Relaxed surfaces of ZnSnP2 (I-42d)

Miller indices refer to the conventional cell with roughly a = 5.6 Å, c = 11.3 Å. A slab's termination, or an adsorbate's site, needn't be the most stable one. Unless it was free, the lattice is the bulk crystal's, which may come from another functional.

A (100) slab with CO added as an adsorbate (1 C, 1 O, 32 P, 16 Sn and 16 Zn atoms), relaxed in r2SCAN with the first 34 atoms held:
66
Lattice="11.2985 0 0 0 11.328 0 0 0 25.8242" pbc="T T F"
P 2.253 1.905 5.966
P 7.902 1.905 5.966
P 3.764 3.54 6.011
P 9.413 3.54 6.011
Sn 0.134 2.685 7.427
Sn 5.783 2.685 7.427
Sn 3.277 11.209 7.391
Sn 8.927 11.209 7.391
Zn 3.151 5.136 7.612
Zn 8.8 5.136 7.612
Zn 5.108 9.153 7.834
Zn 10.757 9.153 7.834
P 4.155 7.097 8.576
P 9.804 7.097 8.576
P 1.364 10.098 8.769
P 7.013 10.098 8.769
P 1.445 4.271 8.898
P 7.094 4.271 8.898
P 4.358 1.405 9.087
P 10.007 1.405 9.087
Zn 2.878 2.852 10.223
Zn 8.527 2.852 10.223
Sn 5.579 5.729 10.235
Sn 11.228 5.729 10.235
Sn 2.718 8.522 10.197
Sn 8.368 8.522 10.197
Zn 0.084 0.019 10.336
Zn 5.733 0.019 10.336
P 1.49 1.461 11.572
P 7.139 1.461 11.572
P 4.354 9.908 11.632
P 10.003 9.908 11.632
P 4.12 4.244 11.692
P 9.769 4.244 11.692
P 1.333 7.126 11.751
P 6.982 7.126 11.751
Zn 2.742 5.684 12.979
Zn 8.385 5.682 12.986
Sn 2.895 0.067 13.089
Sn 8.546 0.066 13.088
Sn 0.112 2.861 13.131
Sn 5.748 2.858 13.127
Zn 5.599 8.519 13.103
Zn 11.243 8.516 13.1
P 4.112 7.066 14.229
P 9.765 7.064 14.235
P 1.381 9.936 14.423
P 7.032 9.937 14.428
P 1.499 4.424 14.55
P 7.103 4.428 14.558
P 4.316 1.441 14.742
P 9.972 1.43 14.748
Zn 9.021 3.49 15.481
Zn 3.258 3.373 15.686
Zn 5.315 10.803 15.699
Zn 10.971 10.792 15.709
Sn 5.176 5.529 15.92
Sn 10.866 5.53 15.911
Sn 8.342 8.345 15.897
Sn 2.695 8.351 15.889
P 0.585 7.556 17.347
P 6.222 7.56 17.347
P 4.713 9.203 17.306
P 10.369 9.192 17.312
C 2.926 3.067 17.697
O 2.87 3.062 18.824

A (100) slab (32 P, 16 Sn and 16 Zn atoms), relaxed in HSE06+D4 with the first 34 atoms held:
64
Lattice="11.2985 0 0 0 11.328 0 0 0 25.8242" pbc="T T F"
P 2.253 1.905 5.966
P 7.902 1.905 5.966
P 3.764 3.54 6.011
P 9.413 3.54 6.011
Sn 0.134 2.685 7.427
Sn 5.783 2.685 7.427
Sn 3.277 11.209 7.391
Sn 8.927 11.209 7.391
Zn 3.151 5.136 7.612
Zn 8.8 5.136 7.612
Zn 5.108 9.153 7.834
Zn 10.757 9.153 7.834
P 4.155 7.097 8.576
P 9.804 7.097 8.576
P 1.364 10.098 8.769
P 7.013 10.098 8.769
P 1.445 4.271 8.898
P 7.094 4.271 8.898
P 4.358 1.405 9.087
P 10.007 1.405 9.087
Zn 2.878 2.852 10.223
Zn 8.527 2.852 10.223
Sn 5.579 5.729 10.235
Sn 11.228 5.729 10.235
Sn 2.718 8.522 10.197
Sn 8.368 8.522 10.197
Zn 0.084 0.019 10.336
Zn 5.733 0.019 10.336
P 1.49 1.461 11.572
P 7.139 1.461 11.572
P 4.354 9.908 11.632
P 10.003 9.908 11.632
P 4.12 4.244 11.692
P 9.769 4.244 11.692
P 1.324 7.135 11.718
P 6.973 7.135 11.718
Zn 2.712 5.682 12.948
Zn 8.361 5.682 12.948
Sn 2.904 0.071 13.052
Sn 8.553 0.071 13.052
Sn 0.098 2.854 13.088
Sn 5.747 2.854 13.088
Zn 5.605 8.523 13.094
Zn 11.254 8.523 13.094
P 4.101 7.067 14.18
P 9.75 7.067 14.18
P 1.412 9.947 14.386
P 7.061 9.947 14.386
P 1.436 4.421 14.506
P 7.086 4.421 14.506
P 4.321 1.433 14.681
P 9.97 1.433 14.681
Zn 3.356 3.49 15.456
Zn 9.006 3.49 15.456
Zn 5.331 10.796 15.664
Zn 10.98 10.796 15.664
Sn 2.697 8.343 15.822
Sn 8.347 8.343 15.822
Sn 5.195 5.551 15.852
Sn 10.844 5.551 15.852
P 0.596 7.534 17.24
P 6.246 7.534 17.24
P 4.71 9.159 17.236
P 10.359 9.159 17.236

A (100) slab with CO added as an adsorbate (1 C, 1 O, 32 P, 16 Sn and 16 Zn atoms), relaxed in HSE06+D4 with the first 34 atoms held:
66
Lattice="11.2985 0 0 0 11.328 0 0 0 25.8242" pbc="T T F"
P 2.253 1.905 5.966
P 7.902 1.905 5.966
P 3.764 3.54 6.011
P 9.413 3.54 6.011
Sn 0.134 2.685 7.427
Sn 5.783 2.685 7.427
Sn 3.277 11.209 7.391
Sn 8.927 11.209 7.391
Zn 3.151 5.136 7.612
Zn 8.8 5.136 7.612
Zn 5.108 9.153 7.834
Zn 10.757 9.153 7.834
P 4.155 7.097 8.576
P 9.804 7.097 8.576
P 1.364 10.098 8.769
P 7.013 10.098 8.769
P 1.445 4.271 8.898
P 7.094 4.271 8.898
P 4.358 1.405 9.087
P 10.007 1.405 9.087
Zn 2.878 2.852 10.223
Zn 8.527 2.852 10.223
Sn 5.579 5.729 10.235
Sn 11.228 5.729 10.235
Sn 2.718 8.522 10.197
Sn 8.368 8.522 10.197
Zn 0.084 0.019 10.336
Zn 5.733 0.019 10.336
P 1.49 1.461 11.572
P 7.139 1.461 11.572
P 4.354 9.908 11.632
P 10.003 9.908 11.632
P 4.12 4.244 11.692
P 9.769 4.244 11.692
P 1.323 7.137 11.717
P 6.974 7.135 11.718
Zn 2.717 5.686 12.936
Zn 8.358 5.679 12.947
Sn 2.902 0.071 13.053
Sn 8.552 0.071 13.052
Sn 0.104 2.858 13.092
Sn 5.742 2.854 13.091
Zn 5.612 8.526 13.092
Zn 11.256 8.525 13.09
P 4.1 7.069 14.167
P 9.752 7.066 14.172
P 1.406 9.949 14.39
P 7.062 9.947 14.393
P 1.47 4.421 14.495
P 7.078 4.42 14.511
P 4.316 1.441 14.678
P 9.968 1.436 14.683
Zn 9.013 3.504 15.455
Zn 3.278 3.404 15.608
Zn 5.317 10.799 15.652
Zn 10.965 10.79 15.661
Sn 5.168 5.538 15.833
Sn 10.86 5.544 15.822
Sn 2.693 8.336 15.812
Sn 8.34 8.326 15.82
P 0.593 7.526 17.233
P 6.23 7.529 17.231
P 10.352 9.149 17.234
P 4.699 9.159 17.228
C 2.783 3.093 17.652
O 2.578 3.133 18.753
